Relaxed surfaces of Y3CaInZnSe8 (Pmn21)

Miller indices refer to the conventional cell with roughly a = 8.3 Å, b = 14.3 Å, c = 6.7 Å. A slab's termination, or an adsorbate's site, needn't be the most stable one. Unless it was free, the lattice is the bulk crystal's, which may come from another functional.

A (111) slab (6 Ca, 6 In, 48 Se, 18 Y and 6 Zn atoms), relaxed in r2SCAN+rVV10 with the first 41 atoms held:
84
Lattice="10.6227 0 0 4.219 15.165 0 0 0 30.8788" pbc="T T F"
Se 2.201 7.485 12.338
Se 11.2 11.351 12.354
Se 5.35 0.247 12.533
Zn 5.981 2.633 12.576
Se 3.794 3.816 12.58
Y 4.758 8.656 12.805
Y 2.731 1.161 12.908
Se 10.669 2.2 13.236
Se 5.889 13.687 13.206
In 14.195 14.816 13.214
Se 9.105 5.923 13.349
Se 7.291 9.775 13.463
Zn 11.292 6.83 14.107
Se 3.817 10.45 14.824
Se 6.824 2.973 14.89
Se 5.357 6.737 14.891
Se 12.603 14.179 15.07
Ca 11.693 11.36 15.234
Y 5.85 0.294 15.287
Y 9.547 3.829 15.3
Y 8.042 7.742 15.309
Y 4.236 4.161 15.421
Ca 6.382 11.826 15.404
Se 10.661 8.683 15.611
Se 3.293 1.49 15.684
Se 1.513 5.08 15.659
Se 9.128 12.786 15.676
In 4.664 8.701 16.516
Se 8.604 5.703 17.221
Se 6.981 9.57 17.236
Se 5.35 13.63 17.416
Zn 1.762 0.852 17.459
Se 10.197 2.034 17.463
Y 11.161 6.874 17.687
Y 13.354 14.545 17.791
Se 6.45 0.419 18.118
Se 12.293 11.906 18.089
In 9.976 13.034 18.097
Se 4.886 4.142 18.231
Se 3.072 7.993 18.346
Zn 7.073 5.049 18.99
Se 9.504 2.035 7.635
Se 8.04 5.691 7.76
Zn 9.93 4.322 8.068
Y 6.964 3.133 8.185
Se 4.204 3.977 8.209
Se 6.046 0.401 8.267
Se 2.614 7.665 8.487
In 3.993 1.587 8.991
Zn 4.562 8.464 9.509
Se 9.496 8.624 9.889
Se 8.154 12.367 9.879
Se 1.952 0.733 10.136
Se 11.089 4.696 10.145
Y 3.177 5.59 10.333
Y 10.026 2.024 10.386
Y 8.55 6.088 10.53
Y 12.088 9.332 10.512
Ca 5.494 13.042 10.486
Ca 10.593 13.682 10.567
Se 4.118 10.5 10.676
Se 13.444 14.474 10.746
Se 5.754 6.844 10.82
Se 7.542 3.341 10.873
In 8.823 10.549 11.526
Se 2.675 1.124 19.801
Se 11.775 4.938 19.782
Se 10.226 8.642 19.785
Y 5.279 2.209 20.051
Y 10.733 2.295 20.105
Ca 7.468 9.791 20.052
Se 8.534 12.518 20.129
Y 5.849 13.476 20.097
Ca 12.989 9.985 20.299
Se 7.993 3.195 20.393
Y 3.765 5.986 20.386
Se 6.477 6.973 20.408
Se 14.045 14.907 20.533
Se 4.999 11.015 20.791
In 10.946 6.847 21.553
Se 4.687 3.922 22.154
Y 7.226 5.094 22.205
Se 2.658 7.755 22.203
Se 9.532 5.841 23.394

A (021) slab (6 Ca, 6 In, 48 Se, 18 Y and 6 Zn atoms), relaxed in r2SCAN+rVV10 with the first 35 atoms held:
84
Lattice="8.2477 0 0 0 19.5506 0 0 0 29.9312" pbc="T T F"
Y 2.115 7.739 11.909
Y 6.132 7.739 11.909
Y 0 2.964 12.134
Se 4.124 5.737 12.2
Se 0 5.813 12.37
Se 4.124 15.346 12.525
Se 0 15.739 12.528
Zn 0 18.07 13.344
Se 2.172 2.526 13.98
Se 6.075 2.526 13.98
Zn 4.124 4.067 13.964
Se 2.086 12.488 13.958
Se 6.162 12.488 13.958
Y 4.124 0.414 14.331
Y 2.009 15.308 14.429
Y 6.239 15.308 14.429
Ca 0 10.538 14.58
Se 2.038 8.384 14.695
Se 6.21 8.384 14.695
In 0 6.81 14.816
Se 1.951 18.149 14.883
Se 6.296 18.149 14.883
In 4.124 12.464 15.536
Se 4.124 5.025 16.239
Se 4.124 14.968 16.38
Se 0 15.142 16.446
Se 0 5.053 16.631
Ca 4.124 7.884 16.679
Y 2.115 3.154 16.788
Y 6.132 3.154 16.788
Y 0 17.93 17.012
Se 4.124 1.152 17.078
Se 0 1.228 17.248
Se 4.124 10.762 17.403
Se 0 11.155 17.407
Se 0 0.645 7.649
Zn 0 2.711 8.766
Se 2.107 17.075 8.916
Se 6.141 17.075 8.916
Se 2.143 6.961 9.122
Se 6.105 6.961 9.122
Zn 4.124 8.231 9.381
Y 4.124 5.083 9.578
Y 1.914 0.131 9.659
Y 6.333 0.131 9.659
Se 2.035 13.063 9.719
Se 6.213 13.063 9.719
Ca 0 15.168 9.699
Se 2.028 3.044 9.984
Se 6.219 3.044 9.984
In 0 11.812 10.382
In 4.124 16.866 10.48
Se 4.124 9.617 11.341
Se 4.124 19.459 11.424
Se 0 0.17 11.627
Se 0 9.625 11.677
Ca 4.124 12.535 11.686
Zn 0 13.409 18.083
Se 2.203 17.615 18.783
Se 6.045 17.615 18.783
Se 2.11 7.844 18.879
Se 6.137 7.844 18.879
Zn 4.124 19.209 18.987
Y 4.124 15.464 19.202
Ca 0 6.001 19.406
Y 2.027 10.635 19.422
Y 6.22 10.635 19.422
Se 1.943 3.735 19.576
Se 6.304 3.735 19.576
Se 2.022 13.622 19.552
Se 6.225 13.622 19.552
In 0 2.033 19.772
In 4.124 7.745 20.634
Se 4.124 0.463 21.319
Ca 4.124 3.491 21.345
Se 4.124 10.312 21.269
Se 0 10.951 21.397
Y 0 13.675 21.356
Y 2.049 17.999 21.493
Y 6.199 17.999 21.493
Se 0 0.439 21.75
Se 4.124 16.197 21.915
Se 4.124 6.021 22.429
Se 0 16.293 22.41

A (101) slab (4 Ca, 4 In, 32 Se, 12 Y and 4 Zn atoms), relaxed in r2SCAN+rVV10 with the first 20 atoms held:
56
Lattice="10.6227 0 0 0 14.2464 0 0 0 25.6035" pbc="T T F"
Y 5.85 3.621 11.4
Se 3.293 4.881 11.363
Se 8.604 9.365 11.363
Y 0.539 10.626 11.4
Se 8.384 2.344 11.635
Se 3.072 11.902 11.635
Se 4.909 1.243 12.682
Se 10.221 13.003 12.682
Ca 2.163 0.248 12.756
Se 10.197 6.002 12.848
Se 4.886 8.245 12.848
Ca 7.474 13.998 12.756
Zn 1.762 4.89 13.249
Zn 7.073 9.357 13.249
Se 1.131 2.633 14.027
Se 6.45 4.709 14.018
Se 1.138 9.538 14.018
Se 6.442 11.613 14.027
Y 9.135 3.621 14.066
Y 3.823 10.626 14.066
Se 3.788 6.067 7.657
Se 9.099 8.179 7.657
Zn 5.699 4.906 8.407
Zn 0.388 9.341 8.407
Se 0.012 4.661 8.656
Se 5.323 9.586 8.656
Se 5.327 2.612 8.814
Se 0.016 11.634 8.814
Y 2.753 3.747 8.922
Y 8.065 10.5 8.922
Se 1.756 1.241 9.92
Se 7.068 13.005 9.92
In 10.356 2.65 10.15
Y 9.597 6.892 10.106
Y 4.285 7.354 10.106
In 5.044 11.596 10.15
Se 6.863 6.029 10.202
Se 1.551 8.217 10.202
In 5.634 2.336 14.948
In 0.322 11.91 14.948
Se 8.014 1.278 15.21
Y 5.306 7.081 15.249
Y 10.618 7.165 15.249
Se 2.702 12.969 15.21
Se 2.626 5.971 15.358
Se 7.938 8.276 15.358
Se 9.791 4.877 16.538
Se 4.479 9.369 16.538
Y 1.577 3.405 16.608
Y 6.889 10.841 16.608
Se 4.31 2.674 17.065
Se 9.621 11.573 17.065
Ca 8.8 0.011 17.645
Ca 3.488 14.236 17.645
Se 0.838 1.176 17.993
Se 6.149 13.071 17.993

A (120) slab (4 Ca, 4 In, 32 Se, 12 Y and 4 Zn atoms), relaxed in r2SCAN+rVV10:
56
Lattice="6.6945 0 0 0 21.7958 0 0 0 27.0408" pbc="T T F"
Se 5.353 0.21 7.574
Se 1.894 4.128 8.453
Y 3.508 1.832 8.581
Se 4.944 7.169 8.896
Se 4.933 18.127 9.215
Ca 3.398 9.569 9.535
Y 6.322 20.527 9.593
Se 1.69 11.822 9.801
Se 5.394 14.032 10.084
Se 1.738 0.655 10.325
Zn 0.783 2.945 10.289
Y 3.384 5.358 10.46
Se 5.023 2.993 10.581
In 3.05 13.666 10.792
Y 6.368 16.543 10.974
Se 1.919 7.746 11.137
In 6.079 7.798 11.102
Se 1.435 18.784 11.168
Zn 3.871 18.794 11.313
Se 5.014 10.078 11.797
Se 4.887 21.031 11.909
Ca 0.023 12.43 12.172
Se 1.758 3.921 12.41
Y 3.38 1.591 12.542
Se 1.637 14.94 12.495
Se 4.942 6.2 12.847
Se 4.932 17.389 13.105
Y 3.367 8.518 13.513
Y 0.019 19.571 13.527
Se 1.585 10.7 13.936
Se 1.594 0.093 14.194
Y 0.033 4.702 14.499
Se 4.984 13.148 14.546
Se 5.105 2.372 14.631
Ca 3.37 15.658 14.869
Se 1.54 7.057 15.132
Se 1.666 18.011 15.244
Zn 0.524 9.295 15.728
Se 4.782 9.304 15.873
In 2.732 20.291 15.939
Se 5.266 20.342 15.904
Y 3.021 11.546 16.067
In 6.398 14.423 16.249
Se 1.676 3.3 16.459
Y 0.036 0.935 16.581
Se 5.085 5.638 16.716
Zn 4.13 3.348 16.752
Se 2.047 14.056 16.957
Se 5.037 16.267 17.24
Y 2.975 7.562 17.448
Ca 0.05 18.52 17.506
Se 1.586 9.962 17.826
Se 1.597 20.92 18.145
Y 0.161 4.461 18.459
Se 5.242 2.165 18.588
Se 2.006 6.083 19.467
